Relaxed structures: Cmcm TaB(111) on R3m Sb2TeSe2(0001)

5 cells of TaB(111) on 7 of Sb2TeSe2(0001), with [3-1-2] along [10-10]; the film is strained by +3.0% and −2.1% in the plane and +0.0% along its normal. The learned potential PET-MAD placed the film on the substrate, for up to three pairs of terminations. DFT then relaxed up to 6 Å on each side of the interface, with the rest of the substrate held and the rest of the film rigid, and the same atoms of each slab alone.

The interface (60 B, 42 Sb, 42 Se, 60 Ta and 21 Te atoms), relaxed in r2SCAN+rVV10:
225
Lattice="0 7.1247 0 -14.3972 -3.5624 0 0 0 56" pbc="T T F"
Se -14.392 -1.188 7.084
Se -10.279 -1.188 7.084
Se -6.165 -1.188 7.084
Se -12.335 2.375 7.084
Se -8.222 2.375 7.084
Se -4.108 2.375 7.084
Se -2.052 5.937 7.084
Sb -12.338 0 8.58
Sb -8.225 0 8.58
Sb -4.111 0 8.58
Sb -14.395 3.562 8.58
Sb -10.281 3.562 8.58
Sb -6.168 3.562 8.58
Sb -2.054 3.562 8.58
Se -12.335 -2.372 10.411
Se -14.392 1.19 10.411
Se -10.278 1.19 10.411
Se -6.165 1.19 10.411
Se -2.051 1.19 10.411
Se -8.221 4.752 10.411
Se -4.108 4.752 10.411
Sb -10.284 -1.187 12.259
Sb -6.17 -1.187 12.259
Sb -12.34 2.375 12.259
Sb -8.227 2.375 12.259
Sb -4.114 2.375 12.259
Sb 0 2.375 12.259
Sb -2.057 5.937 12.259
Te -12.34 0 14.029
Te -8.227 0 14.029
Te -4.114 0 14.029
Te 0 0 14.029
Te -10.284 3.562 14.029
Te -6.17 3.562 14.029
Te -2.057 3.562 14.029
Se -12.34 -2.375 17.017
Se -10.284 1.188 17.017
Se -6.17 1.188 17.017
Se -2.057 1.187 17.017
Se -8.227 4.75 17.017
Se -4.114 4.75 17.017
Se 0 4.75 17.017
Sb -10.284 -1.187 18.524
Sb -6.17 -1.187 18.524
Sb -12.34 2.375 18.524
Sb -8.227 2.375 18.524
Sb -4.114 2.375 18.524
Sb 0 2.375 18.524
Sb -2.057 5.937 18.524
Se -12.34 0 20.33
Se -8.227 0 20.33
Se -4.114 0 20.33
Se 0 0 20.33
Se -10.284 3.562 20.33
Se -6.17 3.562 20.33
Se -2.057 3.562 20.33
Sb -12.34 -2.375 22.178
Sb -10.284 1.188 22.178
Sb -6.17 1.188 22.178
Sb -2.057 1.187 22.178
Sb -8.227 4.75 22.178
Sb -4.114 4.75 22.178
Sb 0 4.75 22.178
Te -10.284 -1.187 23.947
Te -6.17 -1.187 23.947
Te -12.34 2.375 23.947
Te -8.227 2.375 23.947
Te -4.114 2.375 23.947
Te 0 2.375 23.947
Te -2.057 5.937 23.947
Se -12.34 0 26.936
Se -8.227 0 26.936
Se -4.114 0 26.936
Se 0 0 26.936
Se -10.284 3.562 26.936
Se -6.17 3.562 26.936
Se -2.057 3.562 26.936
Sb -12.34 -2.375 28.442
Sb -10.284 1.188 28.442
Sb -6.17 1.188 28.442
Sb -2.057 1.187 28.442
Sb -8.227 4.75 28.442
Sb -4.114 4.75 28.442
Sb 0 4.75 28.442
Se -10.279 -1.202 30.107
Se -12.388 2.339 30.177
Se -0.066 2.376 30.215
Se -6.169 -1.264 30.332
Se -4.181 2.366 30.254
Se -2.044 5.925 30.293
Se -8.145 2.412 30.361
Sb -6.108 3.562 31.562
Sb -0.105 6.179 32.137
Sb -11.489 -0.436 32.288
Sb -0.537 3.383 32.632
Sb -2.897 5.097 32.692
Sb -11.227 4.006 33.257
Sb -8.741 -0.031 33.444
Te -8.699 4.424 34.546
Te -6.476 1.3 35.082
Te -12.894 -2.133 35.359
Te -10.265 1.331 35.435
Te -14.009 1.416 35.479
Te -2.369 1.361 35.462
Te -5.013 4.774 35.464
B -7.065 1.989 37.211
Ta -12.021 -0.121 37.31
Ta -0.46 -0.098 37.317
Ta -9.149 3.443 37.319
B -10.008 -1.552 37.376
Ta -6.211 -0.189 37.364
B -12.864 2.085 37.373
B -1.331 2.098 37.355
Ta -3.364 3.401 37.405
B -4.16 5.628 37.356
Ta -11.993 -2.923 37.899
Ta -9.154 0.585 37.915
Ta -6.274 4.144 37.934
B -14.042 -1.572 38.045
B -8.259 -1.605 37.962
Ta -3.372 0.608 37.963
B -5.351 1.925 38.035
B -11.171 1.99 38.031
Ta -0.528 4.191 37.968
B -2.49 5.507 38.006
B -13.938 -2.901 39.39
B -5.293 0.649 39.416
B -11.056 0.658 39.401
B -8.18 4.207 39.395
B -2.423 4.218 39.434
Ta -10.196 -1.547 39.648
Ta -13.078 2.018 39.625
Ta -7.3 2.003 39.575
Ta -1.552 2.014 39.633
Ta -4.433 5.568 39.628
Ta -13.033 -0.783 40.047
Ta -10.156 2.775 40.037
Ta -7.281 -0.799 40.05
Ta -4.401 2.77 40.065
Ta -1.525 6.339 40.055
B -12.171 -2.984 40.254
B -9.295 0.568 40.253
B -3.536 0.565 40.288
B -6.415 4.123 40.267
B -0.655 4.137 40.29
B -9.182 -0.712 41.606
B -3.429 -0.713 41.61
B -6.319 2.841 41.596
B -0.546 2.846 41.613
B -12.061 2.851 41.604
Ta -14.083 -2.921 41.797
Ta -11.203 0.642 41.8
Ta -5.452 0.638 41.805
Ta -8.322 4.193 41.802
Ta -2.57 4.202 41.807
Ta -11.181 -2.159 42.259
Ta -14.06 1.403 42.259
Ta -8.302 1.403 42.259
Ta -2.543 1.403 42.259
Ta -5.422 4.966 42.259
B -13.188 -0.801 42.447
B -7.429 -0.801 42.447
B -10.309 2.761 42.447
B -4.55 2.761 42.447
B -1.67 6.323 42.447
B -13.084 -2.099 43.798
B -10.205 1.463 43.798
B -4.446 1.463 43.798
B -7.325 5.025 43.798
B -1.566 5.025 43.798
Ta -9.334 -0.742 43.987
Ta -3.575 -0.742 43.987
Ta -12.213 2.82 43.987
Ta -6.455 2.82 43.987
Ta -0.696 2.82 43.987
Ta -12.204 0.021 44.446
Ta -6.445 0.021 44.446
Ta -0.687 0.021 44.446
Ta -9.325 3.583 44.446
Ta -3.566 3.583 44.446
B -11.334 -2.185 44.629
B -14.213 1.377 44.629
B -8.455 1.377 44.629
B -2.696 1.377 44.629
B -5.575 4.94 44.629
B -14.107 0.086 45.993
B -8.348 0.086 45.993
B -2.589 0.086 45.993
B -11.227 3.648 45.993
B -5.469 3.648 45.993
Ta -13.229 -2.117 46.192
Ta -10.35 1.445 46.192
Ta -4.591 1.445 46.192
Ta -7.47 5.008 46.192
Ta -1.711 5.008 46.192
Ta -10.333 -1.361 46.609
Ta -13.212 2.202 46.609
Ta -7.454 2.202 46.609
Ta -1.695 2.202 46.609
Ta -4.574 5.764 46.609
B -12.335 -0.002 46.823
B -6.576 -0.002 46.823
B -0.818 -0.002 46.823
B -9.456 3.561 46.823
B -3.697 3.561 46.823
B -12.221 -1.301 48.318
B -6.462 -1.301 48.318
Ta -14.239 0.056 48.331
Ta -8.48 0.057 48.331
Ta -2.721 0.056 48.331
B -9.341 2.261 48.318
B -3.582 2.261 48.318
Ta -11.36 3.619 48.331
Ta -5.601 3.619 48.331
B -0.703 5.824 48.318
Ta -14.259 -2.749 48.781
Ta -11.379 0.813 48.781
Ta -5.62 0.813 48.781
Ta -8.5 4.375 48.781
Ta -2.741 4.375 48.781
B -10.418 -1.341 48.928
B -13.298 2.221 48.928
B -7.539 2.221 48.928
B -1.78 2.221 48.928
B -4.66 5.783 48.928

The strained slab of Cmcm TaB(111) alone (60 B and 60 Ta atoms), relaxed in r2SCAN+rVV10:
120
Lattice="0 7.1247 0 -14.3972 -3.5624 0 0 0 25.6" pbc="T T F"
B -10.099 -1.549 6.985
B -12.979 2.014 6.985
B -7.22 2.014 6.986
B -1.461 2.014 6.985
B -4.34 5.576 6.986
Ta -12.021 -0.147 7.126
Ta -6.262 -0.147 7.126
Ta -9.141 3.415 7.126
Ta -3.382 3.415 7.126
Ta -0.503 6.977 7.126
Ta -12.043 -2.962 7.611
B -14.042 -1.594 7.566
B -8.284 -1.594 7.566
Ta -9.164 0.6 7.611
Ta -3.405 0.6 7.611
B -11.163 1.968 7.566
B -5.404 1.968 7.566
Ta -6.284 4.162 7.611
Ta -0.526 4.162 7.611
B -2.525 5.531 7.566
B -13.953 -2.906 9.097
B -11.074 0.656 9.097
B -5.315 0.656 9.097
B -8.194 4.218 9.097
B -2.436 4.218 9.097
Ta -10.203 -1.547 9.306
Ta -13.083 2.015 9.306
Ta -7.324 2.015 9.306
Ta -1.565 2.015 9.306
Ta -4.445 5.578 9.306
Ta -13.06 -0.796 9.72
Ta -7.301 -0.796 9.72
Ta -10.18 2.766 9.72
Ta -4.421 2.766 9.72
Ta -1.542 6.329 9.72
B -12.183 -2.996 9.94
B -9.303 0.567 9.941
B -3.544 0.567 9.941
B -6.424 4.129 9.941
B -0.665 4.129 9.941
B -9.202 -0.72 11.283
B -3.443 -0.72 11.283
B -12.082 2.843 11.283
B -6.323 2.843 11.283
B -0.564 2.843 11.283
Ta -14.102 -2.933 11.482
Ta -11.223 0.63 11.482
Ta -5.464 0.63 11.482
Ta -8.344 4.192 11.482
Ta -2.585 4.192 11.482
Ta -11.203 -2.165 11.937
Ta -14.082 1.397 11.937
Ta -8.323 1.397 11.937
Ta -2.564 1.397 11.937
Ta -5.444 4.959 11.937
B -13.21 -0.807 12.124
B -7.451 -0.807 12.124
B -10.33 2.755 12.124
B -4.571 2.755 12.124
B -1.692 6.317 12.124
B -13.106 -2.106 13.476
B -10.226 1.457 13.476
B -4.467 1.457 13.476
B -7.347 5.019 13.476
B -1.588 5.019 13.476
Ta -9.355 -0.749 13.664
Ta -3.597 -0.749 13.664
Ta -12.235 2.813 13.664
Ta -6.476 2.813 13.664
Ta -0.717 2.813 13.664
Ta -12.226 0.015 14.123
Ta -6.467 0.015 14.123
Ta -0.708 0.015 14.123
Ta -9.347 3.577 14.123
Ta -3.588 3.577 14.123
B -11.356 -2.191 14.306
B -14.235 1.371 14.306
B -8.476 1.371 14.306
B -2.717 1.371 14.306
B -5.597 4.934 14.306
B -14.129 0.08 15.67
B -8.37 0.08 15.67
B -2.611 0.08 15.67
B -11.249 3.642 15.67
B -5.49 3.642 15.67
Ta -13.251 -2.123 15.869
Ta -10.371 1.439 15.869
Ta -4.612 1.439 15.869
Ta -7.492 5.001 15.869
Ta -1.733 5.001 15.869
Ta -10.354 -1.367 16.286
Ta -13.234 2.195 16.286
Ta -7.475 2.195 16.286
Ta -1.716 2.195 16.286
Ta -4.596 5.758 16.286
B -12.357 -0.008 16.501
B -6.598 -0.008 16.501
B -0.839 -0.008 16.501
B -9.477 3.554 16.501
B -3.719 3.554 16.501
B -12.242 -1.307 17.995
B -6.484 -1.307 17.995
Ta -14.261 0.05 18.008
Ta -8.502 0.05 18.008
Ta -2.743 0.05 18.008
B -9.363 2.255 17.995
B -3.604 2.255 17.995
Ta -11.381 3.613 18.008
Ta -5.622 3.613 18.008
B -0.725 5.818 17.995
Ta -14.28 -2.756 18.458
Ta -11.401 0.807 18.458
Ta -5.642 0.807 18.458
Ta -8.521 4.369 18.458
Ta -2.763 4.369 18.458
B -10.44 -1.347 18.605
B -13.319 2.215 18.605
B -7.561 2.215 18.605
B -1.802 2.215 18.605
B -4.681 5.777 18.605
